Relaxed point defects in InAsS4 (I-4)

Each is one defect in a periodic cell, named by the atoms that it adds and removes. Nearby atoms may have rearranged, and its site needn't be the most stable one. Unless it was free, the lattice is the bulk crystal's, which may come from another functional.

P in place of one In atom (As8In7PS32, charge +2), loosely relaxed in r2SCAN:
48
Lattice="-11.6777 0 0 0 -11.6777 0 -5.8389 -5.8389 9.2984" pbc="T T T"
In -5.85 -11.673 0.013
S -1.154 -10.315 1.023
S -10.546 -1.413 0.988
S -7.28 -9.968 1.116
S -10.198 -7.588 1.117
S -7.194 -4.08 1.142
S -1.452 -4.132 1.139
S -4.399 -1.665 1.145
S -4.476 -7.558 1.169
As -11.512 -8.816 2.279
As -5.879 -8.774 2.287
As -11.813 -2.899 2.299
As -5.79 -2.889 2.291
S -13.106 -7.581 3.034
S -10.242 -4.144 3.088
S -6.957 -13.151 3.465
S -4.722 -10.208 3.45
S -7.067 -7.363 3.457
S -4.607 -4.309 3.455
S -12.862 -13.241 3.621
S -10.473 -10.138 3.624
In -8.725 -14.482 4.588
In -2.945 -8.881 4.565
In -3.038 -14.557 4.712
In -8.637 -8.789 4.714
S -4.276 -7.023 5.646
S -7.395 -4.638 5.688
S -10.133 -12.869 5.814
S -4.351 -12.754 5.807
S -7.294 -10.522 5.873
S -13.192 -10.412 5.867
S -9.977 -7.269 6.204
S -13.414 -4.396 6.252
As -8.721 -11.709 7.013
As -14.608 -11.62 7.008
As -14.647 -5.989 7.003
As -8.737 -5.696 7.003
S -13.402 -13.035 8.127
S -9.929 -10.311 8.15
S -9.966 -16.053 8.158
S -7.519 -13.123 8.153
S -15.82 -10.242 8.188
S -13.419 -7.299 8.175
S -16.174 -16.389 8.276
S -7.268 -7.001 8.285
In -17.508 -11.695 9.288
In -11.675 -11.669 9.295
P -5.866 -5.864 9.292

Cl in place of one S atom (As8ClIn8S31, charge +1), relaxed in r2SCAN:
48
Lattice="-11.6777 0 0 0 -11.6777 0 -5.8389 -5.8389 9.2984" pbc="T T T"
In -5.862 -11.674 0.037
In -5.835 -5.839 0.007
S -10.342 -7.578 1.103
S -7.219 -4.118 1.145
S -1.384 -4.109 1.128
S -7.243 -9.943 1.19
S -4.44 -7.543 1.188
S -10.255 -1.695 1.181
S -4.449 -1.698 1.176
S -1.375 -10.113 1.294
As -11.813 -8.65 2.227
As -5.834 -8.749 2.337
As -11.661 -2.924 2.306
As -5.828 -2.927 2.323
S -10.449 -4.333 3.433
S -12.871 -13.213 3.458
S -7.034 -13.21 3.479
S -4.658 -10.154 3.51
Cl -10.363 -9.956 3.522
S -12.904 -7.359 3.52
S -7.023 -7.306 3.473
S -4.618 -4.321 3.473
In -8.763 -2.92 4.604
In -2.908 -2.92 4.617
In -2.972 -8.78 4.711
In -8.51 -8.62 4.921
S -10.172 -12.925 5.812
S -4.278 -12.857 5.774
S -7.35 -10.587 5.771
S -4.305 -6.996 5.804
S -13.187 -4.606 5.817
S -7.397 -4.622 5.825
S -13.176 -10.415 5.854
S -10.149 -7.068 5.873
As -14.563 -11.683 6.958
As -8.782 -11.741 6.975
As -14.573 -5.811 6.973
As -8.783 -5.785 7.015
S -15.8 -16.089 8.114
S -13.372 -13.076 8.123
S -7.514 -13.114 8.09
S -15.771 -10.29 8.122
S -9.931 -10.315 8.135
S -13.39 -7.219 8.129
S -7.567 -7.212 8.134
S -9.99 -16.095 8.177
In -5.865 -11.63 9.208
In -17.452 -5.876 9.229

Cl in place of one S atom (As8ClIn8S31, charge -1), relaxed in r2SCAN:
48
Lattice="-11.6777 0 0 0 -11.6777 0 -5.8389 -5.8389 9.2984" pbc="T T T"
In -0.115 -11.559 0.013
In -11.631 -5.98 0.284
S -7.169 -9.866 0.94
S -1.493 -9.814 0.981
S -4.417 -7.527 1.105
S -7.218 -4.107 1.115
S -4.454 -1.652 1.13
S -1.366 -4.073 1.162
S -10.354 -1.583 1.158
S -10.368 -7.623 1.549
As -5.802 -8.764 2.227
As -5.845 -2.879 2.274
As -11.699 -2.83 2.32
As -11.874 -8.911 2.626
S -13.264 -7.288 3.306
S -7.101 -13.152 3.359
Cl -9.372 -10.607 3.438
S -4.687 -10.172 3.445
S -6.958 -7.384 3.444
S -12.916 -13.126 3.487
S -10.475 -4.211 3.471
S -4.638 -4.241 3.463
In -8.736 -14.532 4.634
In -3.077 -8.661 4.634
In -2.936 -14.525 4.651
In -8.414 -8.891 4.778
S -10.052 -7.231 5.667
S -7.378 -4.668 5.684
S -4.345 -12.834 5.812
S -13.268 -4.593 5.799
S -13.331 -10.331 5.86
S -4.443 -6.972 5.864
S -10.028 -12.904 5.974
S -7.109 -10.451 6.205
As -8.766 -5.901 6.834
As -14.647 -11.633 7.007
As -14.664 -5.794 6.967
As -8.631 -11.688 7.139
S -10.052 -16.186 7.878
S -13.377 -13.057 8.055
S -13.421 -7.222 8.051
S -7.544 -7.209 8.054
S -15.81 -16.085 8.172
S -9.958 -10.28 8.153
S -15.843 -10.363 8.288
S -7.562 -13.127 8.372
In -11.692 -5.847 9.19
In -11.679 -11.685 9.255

Cl in place of one S atom (As8ClIn8S31, atomic moments summing to 0.7 μB), relaxed in r2SCAN:
48
Lattice="-11.6777 0 0 0 -11.6777 0 -5.8389 -5.8389 9.2984" pbc="T T T"
In -11.66 -5.84 0.003
S -1.521 -9.978 1.026
S -7.227 -9.918 1.114
S -4.445 -7.544 1.137
S -7.212 -4.112 1.148
S -1.373 -4.081 1.117
S -10.369 -7.567 1.209
S -4.448 -1.674 1.178
S -10.31 -1.621 1.178
As -5.828 -8.751 2.303
As -11.874 -8.744 2.295
As -11.68 -2.881 2.304
As -5.833 -2.902 2.32
S -13.127 -7.285 3.337
S -7.065 -13.187 3.449
S -10.455 -4.291 3.422
S -12.892 -13.184 3.477
S -4.661 -10.158 3.478
S -6.983 -7.341 3.494
S -4.632 -4.291 3.487
Cl -9.919 -10.279 3.584
In -14.593 -14.577 4.646
In -3.001 -8.712 4.647
In -8.76 -2.908 4.617
In -8.492 -8.763 4.849
S -4.288 -12.826 5.777
S -13.215 -10.358 5.817
S -10.118 -7.13 5.766
S -4.348 -6.984 5.831
S -13.212 -4.592 5.841
S -7.395 -4.645 5.779
S -10.114 -12.934 5.884
S -7.213 -10.54 5.992
As -8.79 -5.851 6.932
As -8.72 -11.723 7.032
As -14.576 -11.629 6.951
As -14.604 -5.807 6.987
S -15.807 -16.092 8.146
S -10.012 -16.141 8.065
S -13.365 -13.041 8.073
S -15.787 -10.274 8.143
S -9.953 -10.294 8.115
S -13.397 -7.222 8.117
S -7.562 -7.24 8.07
S -7.557 -13.112 8.223
In -5.881 -5.813 9.244
In -11.699 -17.512 9.296
In -11.671 -11.666 9.278

One interstitial Cl atom (As8ClIn8S32, charge -1), loosely relaxed in r2SCAN:
49
Lattice="-11.6777 0 0 0 -11.6777 0 -5.8389 -5.8389 9.2984" pbc="T T T"
In -5.914 -5.944 0.005
In -0.355 -5.947 0.241
S -0.816 -3.355 0.19
S -7.294 -4.12 1.032
S -4.459 -1.744 1.028
S -7.24 -10.051 1.175
S -1.393 -9.93 1.302
S -4.506 -7.573 1.277
S -10.398 -7.538 1.317
S -10.148 -1.219 1.392
Cl -2.041 -5.654 1.997
As -11.597 -2.698 2.028
As -5.893 -2.911 2.184
As -5.885 -8.833 2.366
As -11.617 -8.861 2.523
S -10.515 -4.22 3.16
S -12.983 -13.241 3.293
S -7.074 -13.156 3.313
S -4.779 -4.33 3.38
S -10.249 -10.254 3.467
S -4.655 -10.237 3.5
S -7.072 -7.438 3.539
S -12.611 -7.738 4.087
In -2.913 -3.051 4.43
In -8.839 -2.856 4.402
In -14.684 -8.911 4.806
In -8.789 -8.754 4.778
S -7.441 -4.499 5.629
S -4.284 -13.091 5.727
S -10.2 -12.903 5.679
S -13.213 -4.674 5.712
S -4.354 -7.051 5.795
S -10.163 -6.959 5.823
S -7.398 -10.476 5.92
S -13.295 -10.597 5.974
As -8.813 -11.784 6.937
As -14.614 -5.82 6.909
As -8.776 -5.644 6.892
As -14.662 -11.924 7.03
S -15.794 -16.035 8.011
S -10.054 -15.983 8.049
S -7.62 -13.211 8.027
S -10.058 -10.419 8.083
S -13.403 -7.201 8.071
S -7.528 -7.01 8.077
S -13.376 -13.28 8.17
S -15.965 -10.645 8.197
In -11.654 -5.816 9.201
In -17.484 -17.345 9.278

Se in place of one As atom (As7In8S32Se, charge +1), relaxed in r2SCAN:
48
Lattice="-11.6777 0 0 0 -11.6777 0 -5.8389 -5.8389 9.2984" pbc="T T T"
In -5.838 -5.864 0.014
In -5.8 -0.029 0.018
S -7.207 -9.98 1.144
S -1.391 -9.937 1.059
S -7.205 -4.118 1.146
S -1.413 -4.127 1.148
S -10.321 -7.543 1.199
S -4.439 -7.544 1.211
S -10.288 -1.703 1.177
S -4.404 -1.716 1.189
Se -11.698 -8.79 2.313
As -5.839 -8.773 2.328
As -11.682 -2.934 2.31
As -5.803 -2.935 2.321
S -7.09 -7.375 3.435
S -10.462 -4.332 3.442
S -12.89 -13.221 3.465
S -7.016 -13.21 3.459
S -10.53 -10.184 3.521
S -4.655 -10.188 3.495
S -12.926 -7.427 3.46
S -4.61 -4.343 3.474
In -8.753 -2.916 4.583
In -2.912 -2.946 4.634
In -2.986 -8.844 4.736
In -8.741 -8.742 4.679
S -10.14 -12.802 5.667
S -4.295 -12.904 5.812
S -7.363 -10.44 5.844
S -10.149 -7.002 5.781
S -4.271 -7.011 5.795
S -13.159 -4.63 5.804
S -7.362 -4.581 5.81
S -13.203 -10.479 5.883
As -8.779 -11.672 6.947
As -8.726 -5.826 6.946
As -14.585 -11.737 7.006
As -14.527 -5.844 6.974
S -7.505 -7.269 8.031
S -15.761 -16.139 8.124
S -7.573 -13.099 8.078
S -9.994 -10.304 8.113
S -13.332 -7.252 8.111
S -9.867 -16.149 8.219
S -13.387 -13.125 8.169
S -15.778 -10.333 8.178
In -5.912 -11.654 9.227
In -5.796 -5.907 9.191

Se in place of one As atom (As7In8S32Se, charge -1), relaxed in r2SCAN:
48
Lattice="-11.6777 0 0 0 -11.6777 0 -5.8389 -5.8389 9.2984" pbc="T T T"
In -11.477 -5.72 0.1
In -0.238 -0.113 0.098
S -7.244 -9.928 1.087
S -4.44 -7.546 1.111
S -7.218 -4.134 1.163
S -1.366 -4.096 1.207
S -10.337 -1.739 1.197
S -4.459 -1.639 1.213
S -1.731 -10.52 1.47
S -9.994 -7.037 1.467
Se -11.686 -8.754 1.967
As -5.844 -8.744 2.261
As -5.841 -2.905 2.323
As -11.684 -2.916 2.418
S -10.497 -10.098 3.296
S -12.875 -7.413 3.308
S -4.687 -10.145 3.444
S -7.02 -7.348 3.432
S -7.072 -13.205 3.477
S -4.628 -4.296 3.476
S -12.877 -13.226 3.614
S -10.488 -4.28 3.615
In -2.889 -8.761 4.49
In -8.802 -8.746 4.484
In -14.622 -14.598 4.703
In -8.747 -14.58 4.708
S -13.185 -10.439 5.712
S -4.31 -7.091 5.749
S -10.183 -7.049 5.676
S -4.316 -12.843 5.812
S -7.379 -10.392 5.757
S -7.377 -4.644 5.832
S -10.075 -12.86 5.924
S -13.307 -4.637 5.94
As -14.576 -11.599 6.913
As -8.794 -5.91 6.903
As -8.665 -11.61 7.016
As -14.717 -5.885 7.029
S -10.042 -16.185 8.005
S -13.346 -13.007 8.03
S -15.765 -10.159 8.007
S -7.602 -7.361 7.978
S -16.014 -16.238 8.177
S -7.377 -12.938 8.166
S -9.915 -10.244 8.169
S -13.469 -7.256 8.183
In -11.657 -11.655 9.256
In -11.715 -5.846 9.258

Se in place of one As atom (As15In16S64Se, atomic moments summing to 0.7 μB), relaxed in r2SCAN:
96
Lattice="0 -11.6777 -9.2984 -11.6777 0 -9.2984 11.6777 0 -9.2984" pbc="T T T"
S 1.298 -10.222 -24.387
In 2.956 -8.79 -23.225
S -1.543 -10.444 -22.077
S 1.545 -7.079 -22.076
S 4.357 -10.471 -22.021
As -2.923 -11.674 -20.928
S -4.133 -10.29 -19.768
S 1.711 -10.29 -19.77
S 7.549 -10.315 -19.768
S -1.712 -7.224 -19.775
S 4.129 -7.228 -19.769
S 1.702 -4.457 -19.775
In -0.001 -11.675 -18.598
In -5.838 -5.835 -18.589
In -0.005 -5.841 -18.598
In 5.835 -5.84 -18.599
S 10.195 -10.061 -17.475
S -7.23 -9.972 -17.424
S -1.393 -9.973 -17.423
S 4.442 -9.976 -17.423
S 7.224 -7.551 -17.436
S -4.447 -7.545 -17.429
S 1.387 -7.546 -17.429
S -1.393 -4.14 -17.417
S 4.441 -4.137 -17.427
S 1.382 -1.707 -17.437
As -5.838 -8.757 -16.276
As -0.004 -8.757 -16.274
As 5.834 -8.759 -16.279
As 0 -2.919 -16.277
S -4.623 -10.145 -15.124
S 1.21 -10.145 -15.123
S 7.046 -10.141 -15.119
S -7.049 -7.375 -15.117
S -1.216 -7.372 -15.116
S 4.621 -7.37 -15.127
S 10.38 -7.3 -15.105
S -4.628 -4.309 -15.122
S 1.214 -4.307 -15.124
S 7.052 -4.311 -15.138
S -1.211 -1.531 -15.121
S 4.618 -1.532 -15.133
In 2.915 -8.756 -13.951
In -2.921 -2.919 -13.956
In 2.921 -2.925 -13.952
In -2.921 -8.761 -13.941
In 8.725 -8.736 -13.927
In -8.761 -2.921 -13.941
S -1.533 -10.472 -12.777
S 4.303 -10.459 -12.775
S -4.307 -7.057 -12.764
S 1.527 -7.052 -12.771
S -7.367 -4.623 -12.771
S -1.531 -4.624 -12.784
S 4.321 -4.634 -12.801
S 10.126 -4.634 -12.789
S -4.312 -1.222 -12.769
S 1.545 -1.205 -12.779
S 7.347 -1.209 -12.807
S 7.324 -7.052 -12.726
As 2.913 -11.673 -11.622
As -8.76 -5.843 -11.629
As -2.916 -5.835 -11.623
As 2.921 -5.825 -11.639
As 8.74 -5.835 -11.614
As 2.934 -0.003 -11.611
As 8.749 -0.022 -11.646
S 1.673 -10.306 -10.473
S -1.685 -7.211 -10.471
S 4.123 -7.21 -10.467
S -4.139 -4.449 -10.476
S 1.713 -4.408 -10.518
S 7.547 -4.438 -10.451
S -7.54 -1.385 -10.484
S -1.705 -1.382 -10.478
S 9.964 -1.445 -10.542
S 4.121 -1.405 -10.449
In 0.025 -5.803 -9.32
In -5.841 0 -9.298
In 5.828 -0.01 -9.292
In 11.636 -0.041 -9.329
S 1.465 -7.445 -8.135
S -1.387 -4.127 -8.129
S 4.444 -4.138 -8.115
S -4.45 -1.707 -8.132
S 1.39 -1.702 -8.127
S 7.228 -1.703 -8.119
Se -0.004 -8.759 -6.984
As -5.844 -2.92 -6.984
As -0.001 -2.914 -6.975
As 5.835 -2.918 -6.972
S 1.208 -4.303 -5.817
S -1.214 -1.527 -5.82
S 4.622 -1.531 -5.818
In -2.93 -2.916 -4.664
S 1.527 -1.213 -3.475

One interstitial Se atom (As8In8S32Se, charge -2), loosely relaxed in r2SCAN:
49
Lattice="-11.6777 0 0 0 -11.6777 0 -5.8389 -5.8389 9.2984" pbc="T T T"
In -5.702 -11.617 0.102
In -11.487 -5.918 0.089
S -1.206 -9.974 1.123
S -10.093 -1.635 1.124
S -7.203 -9.905 1.169
S -4.34 -7.766 1.2
S -1.152 -4.098 1.191
S -7.661 -5.395 1.286
S -10.046 -7.437 1.419
S -4.377 -1.403 1.487
As -5.955 -2.865 2.235
As -11.536 -8.765 2.343
As -11.481 -2.823 2.336
As -5.81 -8.802 2.422
S -4.539 -4.219 3.346
S -12.724 -13.085 3.403
S -12.858 -7.373 3.396
S -4.644 -10.169 3.621
S -10.405 -10.136 3.59
S -6.972 -7.386 3.603
S -10.265 -4.105 3.579
S -6.924 -13.1 3.733
In -2.886 -2.807 4.383
In -14.56 -8.708 4.601
In -8.661 -8.8 4.805
In -8.671 -14.304 4.905
S -4.347 -12.803 5.493
S -13.187 -10.492 5.612
S -13.123 -4.495 5.635
S -4.2 -6.968 5.802
S -7.351 -4.612 5.792
S -7.299 -10.493 5.88
S -10.092 -7.074 5.898
S -10.049 -12.772 6.272
As -14.624 -11.705 6.739
As -14.498 -5.629 6.838
As -8.686 -5.814 6.988
As -8.626 -11.438 7.419
S -13.523 -13.343 7.645
S -16.004 -10.367 7.822
S -15.83 -15.992 7.966
S -7.453 -7.215 8.129
S -13.326 -6.963 8.097
S -9.859 -16.086 8.153
S -7.288 -13.092 8.175
S -11.014 -10.07 8.59
Se -13.237 -9.782 8.944
In -11.765 -12.351 9.086
In -17.358 -5.838 9.21

One interstitial Ge atom (As8GeIn8S32, charge +2), relaxed in r2SCAN:
49
Lattice="-11.6777 0 0 0 -11.6777 0 -5.8389 -5.8389 9.2984" pbc="T T T"
S -4.763 -7.705 0.999
S -1.082 -3.983 0.988
S -1.3 -9.912 1.109
S -4.523 -1.746 1.124
S -7.394 -4.115 1.196
S -7.373 -10.128 1.264
S -10.123 -7.532 1.277
S -10.143 -1.539 1.274
Ge -2.932 -5.839 1.469
As -11.619 -8.728 2.307
As -5.889 -2.964 2.273
As -5.985 -8.929 2.41
As -11.531 -2.762 2.389
S -12.99 -7.304 3.332
S -4.533 -4.411 3.306
S -12.921 -13.137 3.409
S -4.617 -10.244 3.444
S -6.942 -13.283 3.595
S -10.559 -10.09 3.621
S -7.049 -7.467 3.599
S -10.456 -4.214 3.581
In -2.96 -8.771 4.611
In -2.891 -2.922 4.587
In -8.721 -14.574 4.785
In -8.805 -8.762 4.804
S -4.354 -12.869 5.635
S -13.172 -10.477 5.682
S -4.317 -7.015 5.714
S -13.186 -4.622 5.736
S -10.158 -7.012 5.911
S -10.122 -12.879 6.02
S -7.347 -4.585 5.958
S -7.406 -10.439 6.066
As -14.606 -11.69 6.785
As -14.588 -5.831 6.89
As -8.747 -5.825 7.07
As -8.756 -11.684 7.19
S -13.48 -13.141 7.942
S -15.75 -10.252 7.949
S -15.79 -16.107 8.032
S -13.39 -7.244 8.021
S -9.954 -16.124 8.245
S -7.517 -7.233 8.183
S -7.563 -13.001 8.527
S -9.955 -10.408 8.554
In -17.211 -11.681 9.282
In -12.012 -11.719 9.276
In -17.444 -5.826 9.252
In -11.744 -5.849 9.258

Ge in place of one In atom (As8GeIn7S32, charge +1), relaxed in r2SCAN:
48
Lattice="-11.6777 0 0 0 -11.6777 0 -5.8389 -5.8389 9.2984" pbc="T T T"
In -11.678 -5.848 0.005
S -1.24 -10.16 1.088
S -7.247 -9.967 1.123
S -10.241 -7.565 1.148
S -7.211 -4.1 1.145
S -1.428 -4.122 1.144
S -10.446 -1.538 1.087
S -4.459 -7.55 1.17
S -4.423 -1.683 1.152
As -11.58 -8.81 2.294
As -5.851 -8.776 2.296
As -11.769 -2.887 2.306
As -5.816 -2.899 2.299
S -12.996 -7.48 3.25
S -10.368 -4.22 3.284
S -7.014 -13.166 3.446
S -4.661 -10.196 3.44
S -7.046 -7.374 3.462
S -4.632 -4.306 3.47
S -12.902 -13.217 3.56
S -10.454 -10.152 3.564
In -8.746 -14.52 4.605
In -2.928 -8.839 4.6
In -2.993 -14.584 4.694
In -8.687 -8.77 4.684
S -4.295 -7.052 5.713
S -7.377 -4.604 5.745
S -10.13 -12.856 5.812
S -4.344 -12.829 5.833
S -13.203 -10.451 5.851
S -7.32 -10.468 5.879
S -10.06 -7.141 5.997
S -13.311 -4.513 6.05
As -14.607 -11.657 7.002
As -8.731 -11.683 7.006
As -14.637 -5.936 6.997
As -8.727 -5.747 6.989
S -9.962 -16.084 8.143
S -13.393 -13.059 8.134
S -7.531 -13.099 8.144
S -9.95 -10.295 8.148
S -16.008 -16.292 8.199
S -15.811 -10.27 8.172
S -13.403 -7.279 8.153
S -7.387 -7.093 8.192
In -11.676 -11.676 9.297
Ge -5.854 -5.858 9.288
In -11.68 -5.84 9.286

Se in place of one As atom (As7In8S32Se, charge +1), loosely relaxed in r2SCAN+rVV10:
48
Lattice="-11.4067 0 0 0 -11.4067 0 -5.7033 -5.7033 9.3296" pbc="T T T"
In -5.745 -5.713 0.113
In -11.413 -5.733 0.16
S -1.449 -9.644 0.951
S -7.145 -9.733 1.121
S -1.442 -3.952 1.149
S -10.028 -1.553 1.15
S -4.253 -1.582 1.115
S -7.114 -3.923 1.156
S -10.007 -7.455 1.264
S -4.323 -7.369 1.295
Se -11.394 -8.751 2.345
As -11.449 -2.736 2.29
As -5.66 -2.75 2.282
As -5.745 -8.621 2.363
S -6.879 -12.712 3.371
S -12.614 -7.27 3.403
S -12.628 -12.758 3.476
S -4.563 -10.046 3.505
S -6.993 -7.286 3.541
S -10.281 -4.166 3.458
S -4.55 -4.182 3.475
S -9.84 -10.705 4.165
In -8.484 -2.807 4.454
In -14.249 -14.225 4.666
In -2.9 -8.624 4.674
In -8.431 -8.73 4.956
S -9.783 -12.202 5.606
S -9.959 -6.89 5.709
S -4.276 -6.855 5.737
S -12.825 -4.556 5.731
S -7.157 -4.418 5.789
S -4.268 -12.589 5.888
S -12.868 -10.209 5.933
S -6.865 -10.105 6.292
As -14.241 -5.713 6.909
As -8.604 -5.635 6.876
As -14.256 -11.443 7.07
As -8.384 -11.264 7.247
S -9.792 -15.633 8.032
S -7.441 -7.053 8.043
S -15.415 -15.688 8.053
S -13.082 -7.126 8.082
S -13.041 -12.858 8.193
S -15.407 -10.064 8.301
S -9.775 -9.958 8.257
S -7.476 -12.866 8.365
In -11.43 -5.677 9.246
In -5.725 -5.677 9.166

Se in place of one As atom (As7In8S32Se, charge -1), loosely relaxed in r2SCAN+rVV10:
48
Lattice="-11.4067 0 0 0 -11.4067 0 -5.7033 -5.7033 9.3296" pbc="T T T"
In -11.193 -5.618 0.089
In -0.198 -0.132 0.094
S -7.129 -9.704 1.106
S -4.27 -7.405 1.113
S -7.11 -4.074 1.173
S -1.374 -4.004 1.181
S -10.011 -1.719 1.214
S -4.272 -1.618 1.238
S -1.726 -10.274 1.45
S -9.656 -6.873 1.447
Se -11.385 -8.587 1.963
As -5.697 -8.557 2.278
As -5.693 -2.871 2.318
As -11.399 -2.871 2.414
S -10.241 -9.942 3.324
S -12.546 -7.207 3.293
S -6.888 -12.88 3.487
S -4.58 -9.971 3.485
S -6.822 -7.14 3.474
S -4.51 -4.286 3.477
S -12.556 -12.897 3.625
S -10.246 -4.257 3.627
In -8.58 -8.563 4.517
In -2.799 -8.56 4.51
In -8.543 -14.261 4.725
In -14.276 -2.885 4.713
S -12.795 -10.196 5.744
S -9.995 -6.91 5.721
S -4.26 -12.541 5.789
S -7.133 -10.178 5.795
S -4.24 -6.912 5.771
S -9.89 -12.555 5.927
S -7.136 -4.558 5.853
S -12.913 -4.547 5.963
As -14.226 -11.343 6.912
As -8.575 -5.789 6.931
As -8.45 -11.365 7.046
As -14.339 -5.76 7.062
S -9.778 -15.771 8.049
S -13.04 -12.785 8.026
S -15.396 -9.895 8.014
S -7.408 -7.25 8.022
S -15.601 -15.815 8.226
S -7.205 -12.733 8.199
S -9.677 -9.982 8.207
S -13.124 -7.157 8.217
In -11.392 -11.422 9.284
In -11.418 -5.72 9.32

Se in place of one As atom (As7In8S32Se, atomic moments summing to 0.7 μB), loosely relaxed in r2SCAN+rVV10:
48
Lattice="-11.4067 0 0 0 -11.4067 0 -5.7033 -5.7033 9.3296" pbc="T T T"
In -11.321 -5.847 0.247
S -4.275 -1.697 1.045
S -7.123 -9.669 1.121
S -7.108 -4.039 1.141
S -1.436 -4.017 1.059
S -10.075 -1.627 1.126
S -1.502 -9.738 1.231
S -4.307 -7.395 1.221
S -10.027 -7.526 1.611
As -5.652 -2.872 2.262
As -11.526 -2.801 2.256
As -5.718 -8.564 2.372
Se -11.558 -8.699 2.668
S -6.805 -12.778 3.324
S -12.767 -12.796 3.352
S -12.869 -7.111 3.435
S -4.585 -10.015 3.535
S -4.516 -4.285 3.46
S -10.358 -4.19 3.465
S -9.141 -10.633 3.606
S -6.876 -7.195 3.599
In -8.647 -14.068 4.39
In -2.889 -2.846 4.646
In -3.036 -8.521 4.767
S -9.972 -11.915 4.918
In -8.249 -8.725 5.023
S -9.911 -6.961 5.736
S -7.294 -4.292 5.74
S -4.25 -12.535 5.825
S -12.884 -4.518 5.817
S -12.909 -10.088 5.926
S -4.387 -6.763 5.876
S -6.832 -10.176 6.418
As -8.636 -5.586 6.873
As -14.206 -11.457 7.034
As -14.317 -5.632 7.017
As -8.37 -11.557 7.159
S -9.873 -15.633 8.026
S -12.909 -12.903 7.999
S -7.413 -6.952 8.05
S -15.474 -15.578 8.149
S -9.653 -10.087 8.236
S -13.168 -7.07 8.17
S -15.299 -10.165 8.399
S -7.25 -12.976 8.477
In -11.438 -17.098 9.314
In -5.745 -16.999 9.307
In -11.39 -11.432 9.323

One interstitial Se atom (As8In8S32Se, charge -2), loosely relaxed in r2SCAN+rVV10:
49
Lattice="-11.4067 0 0 0 -11.4067 0 -5.7033 -5.7033 9.3296" pbc="T T T"
In -11.084 -5.506 0.011
In -11.442 -0.101 0.101
In -5.71 -0.064 0.078
S -7.123 -9.682 1.112
S -4.208 -7.496 1.074
S -1.243 -3.966 1.216
S -1.437 -9.94 1.325
S -9.22 -6.422 1.326
S -9.89 -1.653 1.3
S -4.404 -1.513 1.522
S -8.197 -4.671 1.635
As -11.249 -8.537 2.013
As -5.652 -8.579 2.276
As -5.993 -2.798 2.448
As -11.315 -2.796 2.479
S -12.479 -7.124 3.256
S -10.205 -9.928 3.453
S -4.482 -9.929 3.5
S -6.757 -7.155 3.493
S -4.601 -4.232 3.48
S -12.56 -12.806 3.553
S -10.339 -4.169 3.875
S -6.916 -12.737 3.96
In -14.113 -8.45 4.488
In -8.526 -8.563 4.551
In -2.93 -2.843 4.575
In -8.528 -14.247 4.921
S -4.301 -12.415 5.545
S -12.74 -10.191 5.651
S -9.942 -6.958 5.845
S -4.208 -6.879 5.781
S -12.89 -4.501 5.816
S -6.989 -10.014 5.873
S -7.124 -4.632 5.938
S -9.82 -12.486 6.201
As -14.241 -11.346 6.74
As -14.29 -5.661 6.985
As -8.22 -11.254 7.141
As -8.543 -5.826 7.064
S -13.23 -13.051 7.674
S -15.473 -9.844 7.741
S -13.108 -7.089 8.149
S -9.736 -15.796 8.174
S -15.56 -15.735 8.185
S -6.969 -12.734 8.16
S -7.411 -7.241 8.271
S -9.442 -10.101 8.481
In -11.164 -12.012 8.636
Se -12.462 -9.908 9.293
